Relaxed structures: amorphous SiO2/HfO2 with an oxide layer of 75% Gd and 25% Ta

Each slab has the added oxide between SiO2 below and HfO2 above. Learned potentials melted, quenched and relaxed it. DFT then relaxed only its middle, for up to 12 steps.

A slab (Gd6Hf24O110Si24Ta2), relaxed in r2SCAN:
166
Lattice="10.5 0 0 0 10.5 0 0 0 29" pbc="T T F"
O 4.412 6.795 5.04
O 7.144 5.593 5.141
O 6.762 8.245 5.18
O 9.366 8.758 5.188
O 7.743 0.365 5.374
O 1.712 7.989 5.37
O 9.973 4.476 5.623
O 1.966 5.513 5.576
Si 6.051 6.814 5.555
Si 2.872 6.86 5.761
Si 7.913 9.271 5.769
O 7.751 3.126 5.919
Si 8.308 4.665 5.945
O 5.55 1.588 6.05
Si 0.274 8.526 6.008
Si 7.18 1.645 6.249
Si 0.908 4.649 6.482
O 0.64 10.018 6.499
O 3.124 0.401 6.601
O 1.903 3.441 7.005
Si 4.538 0.977 7.168
O 5.881 6.712 7.167
O 10.245 7.582 7.208
O 8.402 5.485 7.342
O 3.268 7.054 7.338
O 7.734 9.245 7.418
Si 1.796 0.036 7.471
O 4.245 4.676 7.543
O 7.498 1.3 7.827
O 0.429 5.288 7.914
Si 4.544 6.226 7.925
Si 3.195 3.532 8.017
Si 9.655 6.299 7.993
O 5.365 10.351 8.018
O 4.045 2.17 8.126
O 1.057 1.199 8.365
Si 6.973 10.341 8.376
O 2.264 9.379 8.516
O 2.546 3.344 9.52
O 4.455 6.452 9.481
O 9.277 6.8 9.472
Si 1.698 1.901 9.704
O 7.157 9.812 9.864
Si 2.544 9.647 10.143
O 2.889 0.818 10.187
O 0.507 2.263 10.687
Gd 4.995 2.467 10.694
O 5.673 4.45 10.747
O 10.262 4.847 10.727
O 3.61 8.557 10.682
O 6.968 1.7 10.774
Si 9.317 6.148 10.96
Si 4.124 7.024 10.951
Si 7.035 0.163 11.265
O 1.354 9.661 11.251
O 7.853 5.838 11.505
Si 0.087 3.545 11.621
O 2.978 6.109 11.708
Si 6.31 5.449 11.833
O 5.48 6.896 11.8
O 10.073 7.112 12.036
O 5.536 10.474 11.985
O 8.184 10.29 12.299
O 1.507 3.872 12.442
O 9.387 3.243 12.576
O 4.321 2.387 12.711
Si 2.431 5.172 12.92
Si 1.443 10.082 12.855
O 2.96 0.03 13.316
O 0.55 0.846 13.294
O 6.157 4.799 13.301
Gd 8.705 1.455 13.534
Si 0.252 7.293 13.484
O 0.995 8.713 13.628
Ta 4.859 0.653 13.685
O 1.33 6.069 13.767
O 3.403 4.451 13.955
O 6.447 1.83 14.082
Gd 2.058 2.279 14.398
Hf 5.228 3.511 14.485
O 9.778 7.065 14.762
O 5.335 9.818 14.934
O 4.087 1.857 15.122
O 10.196 2.82 15.168
O 4.499 6.945 15.404
O 9.031 0.03 15.475
Gd 0.078 5.074 15.827
O 6.772 4.348 15.891
O 1.593 0.831 16.201
Gd 8.777 8.491 16.152
O 6.848 7.524 16.261
Hf 10.165 1.382 16.419
O 1.862 3.889 16.38
Hf 4.844 8.661 16.427
O 4.411 4.321 16.462
Ta 5.723 5.951 16.474
Si 3.098 4 17.408
O 9.119 4.79 17.374
O 0.698 6.469 17.516
O 3.229 9.193 17.602
O 8.541 1.831 17.67
Hf 7.488 3.707 17.8
O 4.707 7.068 17.848
O 5.845 9.597 17.972
O 0.812 9.413 18.149
Hf 2.078 0.615 18.195
O 0.528 1.929 18.183
O 3.28 2.538 18.219
O 8.596 9.244 18.249
O 6.134 2.126 18.255
O 6.35 5.337 18.294
Hf 1.928 7.692 18.425
Hf 7.286 0.403 18.585
O 3.098 5.142 18.586
Gd 9.931 5.535 19.405
O 3.518 0.385 19.608
O 8.426 3.742 19.62
Hf 4.768 5.897 19.619
Hf 4.656 9.113 19.644
Hf 4.719 2.124 19.666
Hf 9.825 2.306 19.745
Hf 9.991 9.473 19.71
O 3.286 7.602 19.895
O 8.672 0.57 20.024
O 0.481 7.602 19.997
O 0.579 3.89 20.149
O 5.964 0.426 20.178
O 0.767 0.494 20.158
O 5.34 3.978 20.181
O 5.896 7.553 20.211
O 4.69 2.244 21.81
O 9.944 2.243 21.785
O 4.689 5.743 21.808
O 9.943 5.742 21.785
O 4.689 9.243 21.809
O 9.943 9.242 21.785
O 1.972 2.236 21.995
O 7.217 2.245 21.993
O 1.971 5.738 21.992
O 7.216 5.743 21.994
O 1.972 9.239 21.995
O 7.214 9.244 21.996
Hf 0.858 0.488 22.273
Hf 6.102 0.494 22.29
Hf 0.857 3.987 22.271
Hf 6.102 3.993 22.291
Hf 0.857 7.489 22.271
Hf 6.102 7.492 22.291
Hf 3.437 2.237 23.392
Hf 8.694 2.243 23.373
Hf 3.436 5.737 23.39
Hf 8.694 5.741 23.373
Hf 3.438 9.237 23.392
Hf 8.693 9.242 23.373
O 9.985 0.492 23.741
O 9.988 3.989 23.741
O 9.986 7.493 23.74
O 2.289 0.487 23.813
O 4.732 0.491 23.765
O 7.546 0.495 23.808
O 2.289 3.988 23.808
O 4.733 3.991 23.767
O 7.548 3.994 23.809
O 2.289 7.487 23.809
O 4.733 7.489 23.766
O 7.547 7.492 23.807

A slab (Gd6Hf24O110Si24Ta2), relaxed in r2SCAN:
166
Lattice="10.5 0 0 0 10.5 0 0 0 29" pbc="T T F"
O 4.008 6.889 5.1
O 0.987 2.714 5.238
O 1.86 5.415 5.226
O 1.375 8.033 5.284
O 0.278 0.039 5.43
O 5.607 4.732 5.47
O 6.736 7.254 5.484
O 9.162 8.438 5.638
Si 2.464 6.873 5.696
O 5.872 1.86 5.821
Si 5.41 6.345 5.794
Si 0.933 4.253 5.859
Si 0.179 8.973 5.937
O 9.908 4.815 5.965
Si 1.073 1.298 6.089
O 6.916 9.828 6.083
O 2.594 0.757 6.31
Si 6.163 3.413 6.287
O 7.766 3.491 6.306
Si 7.649 8.38 6.275
Si 6.219 0.589 6.818
Si 8.824 4.387 7.105
O 2.664 7.051 7.316
O 1.383 4.031 7.389
O 5.21 6.527 7.392
O 4.829 0.07 7.514
O 0.377 8.959 7.535
O 0.527 1.597 7.619
Si 3.307 0.58 7.765
O 5.564 3.476 7.788
O 8.032 5.595 7.785
O 7.292 1.156 7.93
O 7.77 8.082 7.886
Si 3.836 6.4 8.243
O 9.531 3.603 8.345
O 3.392 2.081 8.388
Si 0.557 3.048 8.367
O 3.46 4.846 8.366
Si 4.21 3.451 8.652
O 2.446 10.055 8.728
Si 1.048 9.14 9.005
Si 8.629 8.806 9.226
Si 7.888 6.078 9.362
Si 7.338 0.998 9.591
O 3.942 7.147 9.628
O 10.052 9.607 9.59
O 1.11 2.932 9.848
O 6.402 6.449 9.808
O 7.609 9.924 9.816
O 8.809 7.331 9.88
O 1.374 7.86 9.975
O 8.449 2.045 10.153
O 4.732 3.542 10.194
O 8.4 4.841 10.259
O 6.039 1.365 10.594
Si 5.232 7.227 10.62
O 1.182 5.281 10.93
Si 8.514 3.436 11.013
O 5.392 8.714 11.108
Si 5.636 2.817 11.305
Si 0.981 3.707 11.269
Si 1.172 6.881 11.294
O 9.938 3.443 11.808
O 7.075 3.427 11.856
O 4.928 6.227 11.874
O 10.262 7.186 12.024
O 2.115 3.037 12.197
O 2.405 7.056 12.341
O 4.803 2.958 12.703
Si 3.825 6.619 13.02
O 7.594 8.958 12.978
Gd 5.421 9.795 12.968
O 3.627 0.827 13.214
Si 3.252 2.394 13.198
Ta 8.905 7.707 13.302
O 4.403 7.973 13.743
O 3.902 5.336 13.963
O 8.134 6.229 14.169
Gd 6.182 4.47 14.346
O 10.093 8.543 14.376
O 2.85 2.843 14.696
O 7.914 3.397 15.002
O 5.236 9.918 15.288
O 2.698 7.12 15.651
O 2.728 9.614 15.71
Ta 4.265 8.304 15.802
Hf 0.997 8.513 15.873
Gd 3.627 1.103 15.951
O 5.122 3.542 15.984
Gd 3.13 4.853 15.999
Gd 9.072 5.052 16.047
Gd 8.972 1.651 16.061
O 5.474 6.752 16.055
O 10.382 3.296 16.324
O 0.08 10.284 16.318
O 0.113 6.725 16.356
O 7.323 1.986 17.539
O 7.018 5.008 17.727
O 1.817 1.522 17.845
O 4.405 8.315 17.785
O 4.472 1.639 17.896
O 1.726 4.924 17.892
O 1.605 8.507 17.889
Hf 5.779 3.209 18.027
O 4.351 4.995 17.98
Hf 5.606 6.58 18.138
O 9.739 1.5 18.168
O 9.687 5.034 18.176
O 9.654 8.52 18.167
Hf 0.504 3.219 18.339
Hf 0.424 6.77 18.421
Hf 0.441 10.302 18.351
O 7.207 6.984 19.283
O 7.255 10.276 19.32
Hf 3.214 1.468 19.498
Hf 8.181 1.526 19.489
Hf 8.245 5.013 19.547
Hf 3.176 8.602 19.514
Hf 3.046 4.949 19.573
Hf 8.316 8.674 19.606
O 7.108 3.301 19.694
O 1.999 6.767 19.701
O 1.954 10.25 19.681
O 1.954 3.216 19.775
O 4.48 3.271 19.913
O 4.52 6.746 19.922
O 9.666 3.305 19.962
O 9.66 6.724 20.038
O 4.37 10.223 20.015
O 9.715 10.303 20.031
O 3.289 1.514 21.633
O 8.539 1.517 21.622
O 3.289 5.013 21.633
O 8.543 5.019 21.619
O 3.285 8.521 21.634
O 8.539 8.528 21.619
O 0.571 1.518 21.825
O 5.817 1.515 21.827
O 0.571 5.015 21.821
O 5.817 5.018 21.819
O 0.568 8.52 21.826
O 5.815 8.518 21.82
Hf 4.703 3.266 22.113
Hf 9.956 3.266 22.104
Hf 4.702 6.767 22.114
Hf 9.958 6.767 22.102
Hf 4.7 10.267 22.116
Hf 9.954 10.27 22.107
Hf 2.04 1.515 23.219
Hf 7.294 1.516 23.209
Hf 2.039 5.013 23.217
Hf 7.293 5.018 23.204
Hf 2.038 8.517 23.22
Hf 7.292 8.518 23.205
O 0.892 3.267 23.64
O 3.337 3.263 23.589
O 6.147 3.27 23.635
O 8.587 3.269 23.575
O 0.895 6.764 23.635
O 3.337 6.765 23.589
O 6.148 6.769 23.633
O 8.59 6.77 23.572
O 0.893 10.268 23.64
O 3.336 10.266 23.595
O 6.146 10.265 23.638
O 8.588 10.27 23.582

A slab (Gd6Hf24O110Si24Ta2), relaxed in r2SCAN:
166
Lattice="10.5 0 0 0 10.5 0 0 0 29" pbc="T T F"
O 7.545 0.778 5.041
O 10.329 0.141 5.157
O 1.851 8.677 5.269
O 4.796 1.503 5.385
O 2.276 0.732 5.535
O 2.401 5.958 5.487
O 6.737 3.185 5.553
Si 8.825 0.057 5.769
Si 6.364 1.635 5.798
O 4.416 7.71 5.77
O 8.548 8.969 5.764
Si 2.773 7.508 5.922
Si 1.202 10.078 5.862
O 2.776 3.269 6.045
O 6.147 5.694 5.965
Si 3.366 1.736 6.152
O 0.393 4.509 6.501
Si 2.027 4.667 6.455
Si 6.69 4.343 6.665
O 9.346 6.672 6.706
Si 5.548 6.995 6.726
Si 8.456 7.984 7.03
O 8.212 4.478 7.208
O 6.854 7.806 7.238
O 8.913 0.657 7.302
Si 9.656 5.201 7.316
O 6.475 1.238 7.38
O 2.497 7.604 7.522
O 0.888 9.844 7.453
O 3.584 1.217 7.667
O 5.593 3.934 7.808
O 2.55 5.073 7.943
O 4.798 6.534 8.087
O 9.142 8.653 8.335
Si 7.773 1.135 8.364
Si 3.217 6.475 8.433
Si 0.05 9.358 8.755
O 10.115 5.268 8.864
Si 4.103 0.996 9.169
O 8.147 2.434 9.207
O 4.805 10.058 9.301
Si 5.474 3.719 9.436
O 7.339 10.379 9.419
O 10.278 0.185 9.639
O 5.14 2.146 9.655
O 0.939 8.429 9.697
O 2.97 6.857 9.979
O 4.174 4.484 10.103
O 6.813 4.18 10.2
O 2.89 0.94 10.252
Si 6.086 9.696 10.253
Si 0.106 4.96 10.356
O 1.506 4.148 10.453
O 5.684 8.109 10.607
Si 8.069 3.127 10.788
Si 1.623 7.483 10.758
O 9.301 4.292 11.021
Si 10.075 0.639 11.159
Si 2.97 4.276 11.214
O 0.505 6.348 11.152
O 8.936 1.745 11.342
Si 2.478 1.394 11.748
O 6.083 10.414 11.732
O 0.88 1.334 11.793
Ta 4.519 7.104 11.824
O 3.088 2.874 12.007
O 2.352 8.014 12.06
O 9.503 9.978 12.098
O 3.054 5.533 12.226
O 8.394 7.523 12.272
O 7.454 3.217 12.354
O 5.679 5.935 12.55
Gd 7.904 5.463 12.749
O 2.984 0.479 13.007
Si 9.115 8.69 13.08
O 4.63 8.303 13.191
Hf 4.844 10.31 13.315
Gd 7.951 1.275 13.42
Gd 1.312 6.609 13.777
O 10.466 8.26 13.828
O 5.753 1.541 13.883
O 9.964 5.343 13.87
O 8.028 9.484 14.052
O 10.403 1.09 14.825
O 7.482 5.529 14.993
O 5.302 9.948 15.212
Hf 1.863 0.638 15.384
O 3.185 5.876 15.481
O 3.487 1.701 15.599
O 7.649 1.233 15.734
Hf 9.336 5.413 15.726
O 2.63 9.41 15.741
Hf 5.448 1.547 15.867
Gd 5.431 5.531 15.867
O 0.716 6.326 16.006
Gd 7.395 9.335 16.099
O 9.47 3.537 16.216
O 5.673 7.671 16.33
Hf 9.597 1.626 16.53
Si 2.166 6.109 16.723
O 8.792 7.615 16.659
O 5.747 3.355 16.775
Hf 4.197 8.806 16.858
O 1.11 1.101 17.169
O 5.31 0.111 17.44
O 2.715 7.355 17.662
O 8.797 10.454 17.676
O 1.9 5.018 17.922
O 8.871 5.398 18.038
O 5.365 5.547 18.146
Ta 8.947 7.236 18.458
Hf 5.773 3.59 18.775
O 9.942 2.358 18.865
O 4.778 8.585 18.859
O 7.463 2.486 19.006
O 4.491 2.157 19.125
O 0.166 7.525 19.132
O 7.329 7.545 19.315
Hf 5.106 0.233 19.408
Hf 8.753 0.737 19.448
Gd 1.661 1.421 19.39
Hf 8.901 3.974 19.495
Hf 1.694 6.237 19.474
Hf 5.387 6.877 19.622
O 0.039 0.077 20.015
O 7.023 4.839 20.004
O 0.128 4.945 20.027
O 7.004 10.408 20.016
O 3.274 10.46 19.998
O 3.587 5.901 20.086
O 1.783 3.54 21.613
O 5.285 3.54 21.611
O 8.787 3.542 21.609
O 1.777 8.791 21.606
O 5.286 8.79 21.606
O 8.796 8.792 21.606
O 1.784 0.819 21.8
O 5.285 0.815 21.802
O 8.787 0.818 21.797
O 1.782 6.066 21.802
O 5.283 6.065 21.803
O 8.784 6.068 21.798
Hf 0.032 4.949 22.093
Hf 3.531 4.951 22.096
Hf 7.035 4.952 22.093
Hf 0.035 10.199 22.091
Hf 3.532 10.204 22.089
Hf 7.037 10.203 22.087
Hf 1.784 2.284 23.195
Hf 5.285 2.287 23.192
Hf 8.787 2.285 23.191
Hf 1.781 7.538 23.19
Hf 5.284 7.537 23.189
Hf 8.786 7.537 23.189
O 0.034 1.134 23.618
O 3.534 1.139 23.617
O 7.036 1.138 23.616
O 0.03 3.577 23.567
O 3.534 3.58 23.569
O 7.036 3.579 23.564
O 0.031 6.386 23.618
O 3.533 6.391 23.618
O 7.035 6.39 23.616
O 0.035 8.829 23.569
O 3.53 8.831 23.557
O 7.037 8.83 23.558

A slab (Gd6Hf24O110Si24Ta2), relaxed in r2SCAN:
166
Lattice="10.5 0 0 0 10.5 0 0 0 29" pbc="T T F"
O 3.939 5.173 5.08
O 6.318 6.711 5.057
O 8.316 8.392 5.236
O 1.421 1.264 5.311
O 9.181 1.003 5.377
O 1.202 4.577 5.376
O 3.978 0.631 5.512
O 5.67 9.144 5.544
O 0.269 9.429 5.512
O 8.992 4.563 5.574
O 10.44 6.802 5.583
O 6.534 1.057 5.736
Si 5.37 5.598 5.749
Si 6.825 8.054 5.819
Si 0.126 0.5 5.895
O 6.305 4.277 5.905
Si 9.786 8.22 5.942
Si 2.709 4.539 5.968
Si 10.389 5.257 6.056
Si 5.329 0.082 6.186
Si 2.78 1.459 6.18
O 3.137 3.019 6.265
Si 7.97 1.132 6.459
Si 7.769 4.099 6.564
O 8.038 2.604 7.094
O 4.993 6.322 7.149
O 2.613 5.385 7.352
O 7.034 8.044 7.447
O 0.086 0.824 7.507
O 9.595 8.329 7.558
O 8.042 10.459 7.571
O 2.591 0.856 7.681
O 10.423 5.112 7.691
O 5.168 0.045 7.809
O 7.86 4.992 7.913
Si 8.206 8.943 8.136
Si 3.793 6.082 8.193
Si 1.27 0.757 8.608
Si 9.235 4.966 8.783
O 3.789 4.613 9.198
O 3.7 7.327 9.213
Si 4.852 0.493 9.305
O 1.739 2.332 9.311
O 4.33 2.004 9.409
O 9.291 3.557 9.596
Si 3.17 3.13 9.704
O 8.218 8.904 9.728
O 0.858 10.28 9.748
O 9.318 6.175 9.84
O 3.892 9.87 10.024
O 6.268 0.437 10.07
Si 3.49 8.345 10.486
O 1.929 8.341 10.877
Si 9.013 3.132 11.142
Si 1.047 9.653 11.246
O 3.168 3.25 11.33
Si 8.551 8.871 11.306
O 7.643 2.277 11.383
Si 6.859 0.853 11.497
Si 9.191 6.107 11.454
O 10.182 2.205 11.714
O 10.088 9.144 11.68
O 8.757 4.6 11.868
O 8.236 7.363 11.87
O 4.228 8.037 11.896
O 7.762 10.093 12.008
O 0.169 6.313 12.107
O 1.663 0.14 12.341
O 5.769 1.113 12.634
Si 3.057 3.644 12.889
O 2.439 5.116 13.037
Gd 3.715 0.753 13.311
O 2.031 2.523 13.539
Si 3.943 7.862 13.537
Hf 0.221 1.752 13.589
O 4.392 3.255 13.694
Ta 1.07 6.235 13.741
O 2.282 7.68 13.829
O 4.704 6.618 14.101
O 9.148 2.812 14.238
O 4.343 9.285 14.249
Gd 6.623 2.637 14.302
O 7.434 4.801 14.255
O 9.876 6.707 14.697
O 0.589 4.607 14.827
O 0.372 0.286 14.906
Ta 9.063 4.794 15.145
O 4.769 1.182 15.222
Gd 5.917 6.001 15.746
O 6.705 8.34 15.786
O 5.799 3.711 15.972
Hf 5.446 9.877 16.124
Hf 4.042 2.865 16.23
O 1.992 2.11 16.308
O 7.152 0.553 16.436
O 2.884 4.542 16.355
Gd 8.837 8.087 16.355
O 8.184 5.912 16.561
Hf 1.252 0.247 16.694
O 9.314 3.647 16.656
Hf 1.158 3.9 16.848
O 3.111 9.922 16.892
O 0.261 9.068 17.243
O 4.882 5.999 17.627
O 10.24 1.48 17.738
O 0.071 5.466 17.832
O 4.519 2.009 17.882
O 5.287 9.27 18.01
Hf 8.237 0.933 18.053
O 8.536 9.294 18.311
Hf 8.653 4.585 18.405
O 7.426 2.859 18.557
O 1.664 3.534 18.799
Hf 3.414 9.498 18.863
O 1.691 0.274 18.995
O 7.351 5.925 19.141
O 1.954 8.116 19.216
Hf 0.092 9.155 19.293
Hf 5.415 5.714 19.408
O 6.95 0.524 19.502
Hf 0.627 2.025 19.537
Hf 5.601 2.063 19.477
Gd 1.243 6.003 19.543
Gd 6.737 8.843 19.616
O 9.744 3.756 19.914
O 4.354 0.401 20.034
O 9.743 0.45 20.017
O 4.743 3.894 19.999
O 9.933 7.405 19.982
O 4.675 7.508 20.003
O 0.531 2.149 21.628
O 5.781 2.149 21.63
O 0.532 5.658 21.625
O 5.782 5.654 21.629
O 0.533 9.156 21.627
O 5.782 9.155 21.629
O 3.254 2.159 21.823
O 8.503 2.16 21.823
O 3.254 5.658 21.824
O 8.503 5.659 21.822
O 3.254 9.157 21.822
O 8.505 9.157 21.823
Hf 4.37 0.408 22.112
Hf 9.62 0.408 22.11
Hf 4.369 3.909 22.116
Hf 9.617 3.91 22.112
Hf 4.369 7.409 22.113
Hf 9.62 7.408 22.11
Hf 1.784 2.155 23.212
Hf 7.034 2.156 23.214
Hf 1.783 5.657 23.212
Hf 7.034 5.657 23.214
Hf 1.783 9.157 23.212
Hf 7.035 9.156 23.213
O 0.49 0.408 23.584
O 2.931 0.407 23.636
O 5.741 0.409 23.585
O 8.182 0.407 23.636
O 0.491 3.909 23.581
O 2.931 3.907 23.64
O 5.741 3.907 23.587
O 8.182 3.909 23.639
O 0.49 7.409 23.584
O 2.931 7.407 23.637
O 5.741 7.411 23.585
O 8.183 7.406 23.638

A slab (Gd6Hf24O110Si24Ta2), relaxed in r2SCAN:
166
Lattice="10.5 0 0 0 10.5 0 0 0 30" pbc="T T F"
O 1.486 5.811 5.423
O 1.448 0.438 5.717
O 2.027 2.975 5.679
O 0.643 8.482 5.78
O 9.312 0.175 6.098
O 3.98 1.221 6.095
Si 1.259 4.335 6.137
O 10.128 4.132 6.176
O 6.756 0.891 6.26
Si 1.515 7.2 6.332
O 5.111 9.277 6.341
Si 0.287 9.986 6.339
Si 2.407 1.551 6.413
O 3.102 7.544 6.546
Si 5.26 0.381 6.665
Si 8.188 0.898 7.072
Si 4.492 8.036 7.224
O 8.543 2.497 7.399
Si 9.067 4.085 7.432
O 7.865 5.227 7.353
O 5.612 6.841 7.42
O 1.867 4.511 7.64
O 0.76 6.857 7.739
O 2.063 1.444 8.043
O 0.387 9.993 7.962
Si 6.961 6.324 8.218
O 5.217 0.581 8.266
O 8.077 10.421 8.417
Si 0.943 5.465 8.56
O 10.018 4.666 8.682
O 7.754 7.709 8.651
O 4.125 8.691 8.681
Si 0.948 0.635 8.963
Si 7.75 9.155 9.355
Si 4.861 9.972 9.374
O 10.332 1.717 9.496
O 6.759 5.541 9.62
O 6.253 9.38 9.888
O 1.557 5.621 10.028
O 8.417 3.54 10.345
O 1.434 10.43 10.329
O 2.428 7.976 10.449
O 8.756 9.251 10.636
O 3.928 10.226 10.702
Si 9.524 2.401 10.758
Si 7.503 4.796 10.85
Si 2.661 6.424 10.887
O 4.106 5.819 10.951
Si 2.516 9.473 11.027
O 8.511 1.287 11.418
O 8.509 5.817 11.674
O 10.497 2.916 11.923
O 6.415 4.306 11.918
Si 8.385 10.248 11.88
O 6.839 9.976 12.245
O 10.301 7.555 12.397
O 2.21 6.462 12.518
O 2.042 9.156 12.623
Si 8.914 6.821 12.867
Gd 4.856 5.707 13.01
Si 1.275 7.712 12.994
O 5.102 7.907 13.149
O 7.701 7.805 13.243
O 9.32 10.011 13.194
Si 6.41 8.813 13.294
O 2.776 1.506 13.458
O 5.618 1.963 13.47
Gd 7.348 3.146 13.7
Gd 0.841 2.608 13.854
Si 4.165 1.997 14.082
O 6.581 5.235 14.302
O 9.289 6.119 14.305
O 9.085 1.844 14.353
O 3.914 3.607 14.511
Si 9.535 0.31 14.609
O 1.243 7.713 14.638
O 6.329 9.8 14.599
O 0.633 0.524 14.802
O 0.917 4.574 14.928
Gd 2.398 9.853 15.112
O 4.252 0.878 15.369
Ta 0.507 6.139 15.732
Hf 7.754 5.664 15.783
Si 5.394 10.275 15.799
O 8.959 9.995 15.887
O 7.953 3.708 15.952
O 4.258 5.968 15.983
O 4.438 9.006 16.179
O 7.074 7.814 16.283
Ta 3.943 4.098 16.427
O 5.335 3.028 16.85
O 2.399 3.109 16.766
O 9.511 6.059 16.854
O 6.335 0.217 17.035
Hf 5.237 7.357 17.04
O 1.784 6.154 17.105
O 1.756 9.543 17.121
Hf 7.909 9.409 17.413
O 6.511 5.634 17.467
Gd 7.297 2.621 17.767
O 8.425 0.639 18.51
O 3.784 4.578 18.581
O 8.899 8.02 18.645
O 3.789 7.776 18.653
O 6.347 7.995 18.706
O 3.318 0.747 18.914
Gd 2.168 2.701 18.877
O 8.371 4.385 18.881
Hf 2.251 9.462 18.947
Hf 2.366 6.121 19.04
Hf 7.648 6.322 19.001
O 0.126 2.388 19.47
O 1.094 4.75 19.637
O 1.291 7.67 19.636
O 5.808 2.63 19.708
O 0.513 10.035 19.836
Hf 9.484 0.866 20.171
Hf 9.775 4.139 20.24
Hf 4.742 0.943 20.306
Hf 4.868 4.36 20.333
O 6.122 6 20.307
Hf 5.029 8.095 20.327
Hf 9.985 8.164 20.314
O 5.895 9.883 20.321
O 9.023 6.224 20.651
O 3.486 2.74 20.8
O 3.524 6.05 20.773
O 3.455 9.469 20.785
O 8.585 2.583 20.868
O 8.69 9.596 20.869
O 4.662 0.872 22.42
O 9.909 0.882 22.409
O 4.666 4.375 22.418
O 9.911 4.379 22.412
O 4.667 7.867 22.424
O 9.914 7.876 22.413
O 2.136 0.867 22.605
O 7.382 0.882 22.612
O 2.136 4.367 22.606
O 7.384 4.384 22.617
O 2.14 7.866 22.611
O 7.385 7.879 22.616
Hf 3.252 2.619 22.898
Hf 8.498 2.631 22.897
Hf 3.254 6.115 22.901
Hf 8.5 6.131 22.901
Hf 3.252 9.618 22.903
Hf 8.497 9.631 22.895
Hf 0.662 0.87 23.992
Hf 5.914 0.877 24.006
Hf 0.663 4.367 23.996
Hf 5.913 4.377 24.008
Hf 0.664 7.868 23.997
Hf 5.915 7.874 24.01
O 1.812 2.616 24.419
O 4.619 2.627 24.375
O 7.062 2.628 24.428
O 9.87 2.627 24.369
O 1.809 6.114 24.42
O 4.616 6.119 24.383
O 7.062 6.131 24.434
O 9.868 6.125 24.374
O 1.807 9.617 24.42
O 4.616 9.624 24.382
O 7.059 9.628 24.425
O 9.867 9.631 24.367
